Relaxed surfaces of PbO2 (Pbcn)

Miller indices refer to the conventional cell with roughly a = 5.0 Å, b = 6.0 Å, c = 5.5 Å. A slab's termination, or an adsorbate's site, needn't be the most stable one. Unless it was free, the lattice is the bulk crystal's, which may come from another functional.

A (120) slab (40 O and 20 Pb atoms), relaxed in r2SCAN+rVV10 with the first 21 atoms held:
60
Lattice="5.4502 0 0 0 11.6893 0 0 0 27.0165" pbc="T T F"
O 0.383 2.374 11.361
O 0.383 8.076 11.444
Pb 4.088 6.79 11.581
Pb 1.363 4.21 12.167
O 3.108 2.924 12.303
O 3.108 8.627 12.386
O 2.342 6.04 12.635
O 2.342 0.053 12.718
Pb 4.088 10.457 12.854
Pb 1.363 7.877 13.44
O 5.067 6.591 13.576
O 5.067 0.604 13.659
O 0.383 9.707 13.908
O 0.383 3.72 13.991
Pb 4.088 2.434 14.127
Pb 1.363 11.544 14.713
O 3.108 10.258 14.85
O 3.108 4.271 14.933
O 2.342 1.684 15.181
O 2.342 7.387 15.264
Pb 4.088 6.101 15.4
O 2.454 4.857 6.968
O 3.631 5.297 7.265
O 2.845 10.549 7.266
O 2.383 9.314 7.416
Pb 4.076 7.645 7.689
O 4.948 3.523 8.413
O 0.606 6.908 8.423
O 5.16 9.379 8.526
Pb 1.001 4.883 8.757
O 0.297 0.778 8.973
Pb 4.115 11.214 9.054
O 2.984 1.32 9.734
O 3.134 7.338 9.696
Pb 1.371 8.642 9.665
O 2.445 4.424 10.201
O 2.423 10.379 10.178
Pb 4.102 2.996 10.285
Pb 1.318 0.5 10.861
O 5.206 5.051 10.879
O 5.071 10.86 11.058
Pb 1.388 3.528 15.968
O 5.047 2.301 16.139
O 5.115 7.919 16.159
O 0.383 5.296 16.423
O 0.229 11.191 16.463
Pb 4.057 9.682 16.709
Pb 1.347 7.112 17.299
O 3.206 5.984 17.401
O 2.289 9.038 17.728
O 3.066 11.638 17.788
Pb 4.068 1.811 17.904
O 2.201 2.926 17.872
Pb 1.172 10.84 18.348
O 5.061 9.535 18.635
O 0.281 0.955 19.147
O 4.72 3.471 19.102
O 0.695 6.364 19.108
Pb 4.109 5.71 19.385
Pb 1.205 2.882 19.861

A (110) slab (24 O and 12 Pb atoms), relaxed in r2SCAN+rVV10 with the first 14 atoms held:
36
Lattice="5.4502 0 0 0 7.763 0 0 0 25.9235" pbc="T T F"
O 0.383 0.352 11.045
O 2.342 4.233 11.045
Pb 4.088 3.063 11.595
Pb 4.088 6.945 11.595
O 3.108 1.181 11.754
O 5.067 5.062 11.754
O 0.383 2.701 12.837
O 2.342 6.582 12.837
Pb 1.363 0.818 12.995
Pb 1.363 4.7 12.995
O 3.108 3.53 13.546
O 5.067 7.411 13.546
O 2.342 0.954 14.879
O 0.383 4.835 14.879
O 2.418 0.017 7.255
Pb 3.747 2.26 7.47
O 2.808 4.537 7.756
O 4.971 0.437 7.93
Pb 3.824 6.365 7.935
O 0.288 5.865 8.794
O 2.101 2.167 8.918
Pb 1.25 0.211 9.089
Pb 1.257 4.08 9.279
O 4.868 3.008 9.571
O 2.929 6.753 9.835
Pb 4.137 3.602 15.364
O 3.214 5.599 15.482
Pb 4.079 7.565 15.47
O 5.128 1.775 15.609
O 2.561 3.287 16.746
Pb 1.53 5.409 16.767
O 0.271 7.17 16.782
Pb 1.439 1.381 16.872
O 2.887 7.684 17.346
O 5.394 3.964 17.684
O 0.379 2.891 18.315

A (111) slab (32 O and 16 Pb atoms), relaxed in r2SCAN+rVV10:
48
Lattice="7.4272 0 0 3.4277 6.9652 0 0 0 26.315" pbc="T T F"
O 3.668 6.614 7.239
O 8.024 6.317 7.416
O 5.762 4.047 7.568
O 2.421 3.669 8.07
Pb 6.081 0.639 8.245
Pb 7.717 4.429 8.239
O 7.653 2.18 8.454
Pb 4.162 5.006 8.517
Pb 2.282 1.597 8.748
O 4.456 1.785 9.089
O 5.69 6.542 9.339
O 10.058 6.186 9.756
O 7.638 4.588 10.368
O 4.644 4.361 10.587
O 2.313 2.167 10.826
O 6.522 1.758 11.294
Pb 4.436 2.382 11.314
Pb 6.12 5.849 11.368
O 4.321 0.217 11.764
Pb 8.1 3.089 11.847
Pb 9.836 6.548 11.81
O 4.508 6.799 12.367
O 9.657 4.548 12.502
O 6.597 4.346 12.876
O 4.258 2.619 13.439
O 1.198 2.417 13.813
O 6.347 0.167 13.948
Pb 1.019 0.417 14.505
Pb 2.754 3.876 14.468
O 6.533 6.749 14.551
Pb 4.735 1.116 14.947
Pb 6.419 4.583 15.001
O 4.333 5.207 15.021
O 8.542 4.798 15.489
O 6.211 2.605 15.728
O 3.217 2.377 15.947
O 0.797 0.779 16.559
O 5.165 0.423 16.976
O 6.399 5.18 17.226
Pb 8.573 5.368 17.566
Pb 6.693 1.96 17.798
O 3.202 4.785 17.861
Pb 3.138 2.536 18.076
Pb 4.774 6.326 18.07
O 8.434 3.296 18.245
O 5.093 2.918 18.747
O 2.831 0.648 18.899
O 7.187 0.351 19.076

A (021) slab (32 O and 16 Pb atoms), relaxed in r2SCAN+rVV10:
48
Lattice="5.0456 0 0 0 12.3946 0 0 0 24.2023" pbc="T T F"
O 1.071 2.058 7.142
O 0.854 5.061 7.139
O 1.452 8.256 7.142
O 1.669 11.258 7.139
Pb 2.344 0.633 7.982
Pb 0.179 6.83 7.982
Pb 0.111 3.49 8.359
Pb 2.412 9.687 8.359
O 3.842 5.273 8.844
O 3.726 11.47 8.844
O 3.629 2.087 8.994
O 3.94 8.284 8.994
O 1.328 0.765 9.882
O 1.195 6.962 9.882
O 1.363 3.738 10.084
O 1.16 9.936 10.084
Pb 2.59 5.475 10.539
Pb 4.978 11.672 10.539
Pb 2.553 2.137 11.033
Pb 5.016 8.334 11.033
O 3.756 3.864 11.489
O 3.813 10.062 11.489
O 3.896 0.672 11.773
O 3.673 6.869 11.773
O 1.373 5.526 12.43
O 1.15 11.723 12.43
O 1.233 2.333 12.714
O 1.29 8.53 12.714
Pb 0.03 4.06 13.169
Pb 2.493 10.258 13.169
Pb 0.067 0.723 13.663
Pb 2.455 6.92 13.663
O 3.886 2.459 14.119
O 3.683 8.656 14.119
O 3.851 5.432 14.321
O 3.718 11.63 14.321
O 1.106 4.111 15.208
O 1.417 10.308 15.208
O 1.319 0.925 15.359
O 1.204 7.122 15.359
Pb 2.633 2.707 15.844
Pb 4.935 8.904 15.844
Pb 4.867 5.565 16.22
Pb 2.702 11.762 16.22
O 3.377 1.137 17.063
O 3.594 4.139 17.06
O 4.192 7.334 17.063
O 3.974 10.336 17.06

A (111) slab (96 O and 48 Pb atoms), relaxed in r2SCAN+rVV10:
144
Lattice="7.763 0 0 -2.0755 19.9919 0 0 0 27.614" pbc="T T F"
O 4.223 19.373 7.514
O 5.479 15.384 7.814
O 4.166 18.068 7.834
O 2.964 4.112 8.01
O -0.355 11.02 8.006
O 1.465 8.247 8.101
O 4.395 12.166 8.13
O 0.86 18.827 8.226
O -0.359 5.317 8.35
O 2.47 14.955 8.64
O 6.428 2.74 8.744
O 5.678 8.334 8.722
O 1.117 1.665 8.769
Pb 1.065 3.886 8.909
Pb 1.389 10.304 8.902
Pb 5.527 10.556 8.865
Pb 2.182 17.245 8.908
Pb -1.765 17.027 9
Pb 4.419 14.038 9.082
O 0.197 16.208 9.085
Pb 4.719 3.841 9.163
Pb -0.173 7.276 9.195
O 3.438 9.748 9.198
Pb 6.886 0.695 9.277
Pb 3.517 7.597 9.314
Pb 0.593 14.104 9.343
Pb 2.844 0.524 9.421
O 4.814 5.846 9.751
O 1.675 12.283 9.77
O -1.605 18.98 9.816
O -1.318 13.4 9.92
O 1.854 6.384 10.005
O 2.89 19.945 10.02
O 3.499 2.473 10.318
O 4.63 16.025 10.328
O 0.314 9.177 10.386
O 0.944 3.944 11.031
O 5.59 10.711 10.996
O 2.09 17.388 11.047
O 4.031 13.345 11.184
O -0.591 6.608 11.263
O 7.391 1.039 11.402
O 4.096 7.795 11.443
O 0.985 14.388 11.446
O 0.538 19.98 11.461
O 5.617 3.808 11.715
Pb 6.007 12.661 11.947
O -0.922 17.101 11.895
Pb 5.266 6.023 11.977
O 2.449 10.465 11.983
Pb 2.173 12.621 11.963
Pb 1.37 5.923 12.051
Pb -1.342 19.254 12.082
Pb 2.571 19.27 12.088
O 3.31 5.056 12.403
Pb 0.43 9.613 12.442
O 0.128 11.768 12.417
Pb 4.855 16.209 12.425
O 4.471 18.372 12.432
Pb -0.29 2.908 12.454
Pb 3.606 2.9 12.454
Pb 4.356 9.644 12.45
Pb 0.961 16.255 12.483
O 4.834 1.185 13.002
O 6.06 14.501 13.017
O 1.475 7.793 13.068
O 2.986 15.538 13.144
O 1.732 2.206 13.17
O 6.318 8.879 13.157
O 4.805 11.567 13.432
O 0.213 4.817 13.519
O 1.383 18.166 13.54
O 5.474 6.26 14.095
O 2.229 12.903 14.074
O -1.193 19.501 14.182
O 3.956 8.871 14.444
O 7.132 2.198 14.457
O 4.212 3.284 14.546
O 0.626 15.53 14.469
O 0.854 9.892 14.612
O 5.315 16.568 14.597
Pb 2.651 14.814 15.131
Pb 1.331 1.432 15.164
Pb 5.257 1.464 15.172
O 2.377 6.021 15.211
Pb 2.081 8.177 15.16
Pb 5.978 8.169 15.16
O -0.86 12.697 15.182
Pb -1.243 14.86 15.189
O 3.484 19.301 15.197
Pb 1.041 11.799 15.526
Pb 4.954 11.815 15.532
O 3.238 0.611 15.631
Pb 0.421 5.054 15.637
Pb 4.318 5.153 15.563
O 4.534 13.967 15.719
Pb 1.439 18.448 15.651
Pb 5.368 18.408 15.667
O 0.071 7.269 15.899
O 1.591 3.282 16.171
O 6.06 10.038 16.212
O 3.074 11.089 16.153
O 2.627 16.681 16.168
O 6.278 4.469 16.351
O -0.419 17.724 16.43
O 0.097 0.366 16.618
O 4.744 7.132 16.583
O 1.522 13.68 16.567
O 5.373 1.9 17.228
O 2.189 8.604 17.296
O -1.018 15.044 17.286
O 3.833 4.693 17.609
O 0.722 11.123 17.594
O 4.93 17.669 17.694
O 5.217 12.089 17.798
O 1.937 18.785 17.844
O 0.874 5.231 17.863
Pb 2.843 10.553 18.193
Pb 2.17 3.48 18.3
Pb 6.564 10.382 18.337
Pb 3.019 16.965 18.271
O 2.25 1.329 18.416
Pb 5.861 3.801 18.419
Pb 0.969 7.235 18.451
O 3.415 14.861 18.529
Pb -0.807 17.031 18.532
Pb 5.377 14.042 18.614
Pb 0.16 0.52 18.749
Pb 4.299 0.773 18.712
Pb 4.623 7.191 18.705
Pb 1.43 13.824 18.706
O 4.57 9.411 18.845
O 0.01 2.743 18.892
O -0.741 8.336 18.87
O 1.142 16.113 18.974
O 6.047 5.76 19.264
O 2.752 12.241 19.388
O 4.222 2.83 19.513
O -0.783 18.903 19.484
O 6.042 0.057 19.608
O 2.724 6.965 19.604
O -0.554 13.001 19.78
O 5.896 15.685 19.8
O -0.611 11.696 20.1
